Relaxed structures: Fm-3m Co(111) on P63/mmc MoS2(0001)

7 cells of Co(111) on 4 of MoS2(0001), with [3-1-2] along [11-20]; the film is strained by −3.1% and −3.1% in the plane and +3.4% along its normal. The learned potential PET-MAD placed the film on the substrate, for up to three pairs of terminations. DFT then relaxed up to 6 Å on each side of the interface, with the rest of the substrate held and the rest of the film rigid, and the same atoms of each slab alone.

The interface (Co42Mo16S32), relaxed in r2SCAN+rVV10:
90
Lattice="6.3495 0 0 -3.1748 5.4989 0 0 0 48" pbc="T T F"
S 1.586 0.918 6.971
S 4.761 0.918 6.971
S -0.001 3.667 6.971
S 3.174 3.667 6.971
Mo -0.002 1.833 8.527
Mo 3.173 1.833 8.527
Mo -1.59 4.583 8.527
Mo 1.585 4.583 8.527
S 1.585 0.918 10.082
S 4.76 0.918 10.082
S -0.002 3.668 10.082
S 3.173 3.668 10.082
S 0 1.833 13.132
S 3.175 1.833 13.132
S -1.587 4.582 13.132
S 1.587 4.582 13.132
Mo 1.587 0.916 14.688
Mo 4.762 0.916 14.688
Mo 0 3.666 14.688
Mo 3.175 3.666 14.688
S 0 1.833 16.243
S 3.175 1.833 16.243
S -1.587 4.582 16.243
S 1.587 4.582 16.243
S 1.587 0.916 19.333
S 4.762 0.916 19.333
S 0 3.666 19.333
S 3.175 3.666 19.333
Mo 0 1.833 20.889
Mo 3.175 1.833 20.889
Mo -1.587 4.582 20.889
Mo 1.587 4.582 20.889
S 1.587 0.916 22.445
S 4.762 0.916 22.445
S 0 3.666 22.445
S 3.175 3.666 22.445
S 0.009 1.834 25.409
S 3.175 1.822 25.41
S -1.595 4.585 25.407
S 1.588 4.582 25.404
Mo 1.589 0.913 26.955
Mo 4.773 0.924 26.955
Mo -0.011 3.669 26.95
Mo 3.177 3.652 26.953
S 1.586 4.581 28.484
S 3.182 1.801 28.572
S 0.028 1.856 28.569
S -1.618 4.587 28.57
Co 2.93 0.683 30.699
Co 5.216 1.44 30.697
Co 1.064 2.22 30.696
Co 3.354 2.976 30.696
Co -0.735 3.825 30.692
Co 1.558 4.58 30.659
Co -2.507 5.339 30.704
Co 5.633 0.128 32.684
Co 1.555 0.913 32.694
Co 3.827 1.7 32.696
Co -0.264 2.488 32.693
Co 2.01 3.272 32.684
Co -2.075 4.05 32.696
Co 0.197 4.838 32.682
Co 0.198 1.177 34.749
Co 4.281 0.39 34.752
Co 2.468 1.963 34.751
Co 4.735 2.747 34.759
Co 0.652 3.533 34.751
Co 2.92 4.318 34.751
Co -1.161 5.103 34.751
Co 2.922 0.65 36.796
Co 5.189 1.436 36.796
Co 1.107 2.221 36.796
Co 3.375 3.007 36.796
Co -0.707 3.792 36.796
Co 1.561 4.578 36.796
Co -2.521 5.363 36.796
Co 5.643 0.126 38.887
Co 1.561 0.912 38.887
Co 3.829 1.698 38.887
Co -0.253 2.483 38.887
Co 2.015 3.269 38.887
Co -2.067 4.054 38.887
Co 0.2 4.84 38.887
Co 4.282 0.388 40.978
Co 0.2 1.174 40.978
Co 2.468 1.959 40.978
Co 4.736 2.745 40.978
Co 0.654 3.53 40.978
Co 2.922 4.316 40.978
Co -1.16 5.101 40.978

The strained slab of Fm-3m Co(111) alone (Co42), relaxed in r2SCAN+rVV10:
42
Lattice="6.3495 0 0 -3.1748 5.4989 0 0 0 24" pbc="T T F"
Co 2.92 0.65 6.916
Co 5.188 1.435 6.916
Co 1.106 2.221 6.916
Co 3.373 3.007 6.916
Co -0.709 3.792 6.916
Co 1.559 4.578 6.916
Co -2.523 5.363 6.916
Co 5.64 0.127 8.92
Co 1.558 0.912 8.92
Co 3.826 1.698 8.92
Co -0.256 2.484 8.92
Co 2.012 3.269 8.92
Co -2.07 4.055 8.92
Co 0.197 4.84 8.92
Co 4.282 0.392 10.99
Co 0.201 1.178 10.99
Co 2.468 1.963 10.99
Co 4.736 2.749 10.99
Co 0.654 3.534 10.99
Co 2.922 4.32 10.99
Co -1.16 5.105 10.99
Co 2.918 0.652 13.045
Co 5.186 1.437 13.045
Co 1.104 2.223 13.045
Co 3.371 3.008 13.045
Co -0.71 3.794 13.045
Co 1.557 4.579 13.045
Co -2.525 5.365 13.045
Co 5.639 0.128 15.136
Co 1.557 0.913 15.136
Co 3.825 1.699 15.136
Co -0.257 2.485 15.136
Co 2.011 3.27 15.136
Co -2.071 4.056 15.136
Co 0.197 4.841 15.136
Co 4.279 0.39 17.227
Co 0.197 1.175 17.227
Co 2.464 1.961 17.227
Co 4.732 2.747 17.227
Co 0.65 3.532 17.227
Co 2.918 4.318 17.227
Co -1.164 5.103 17.227
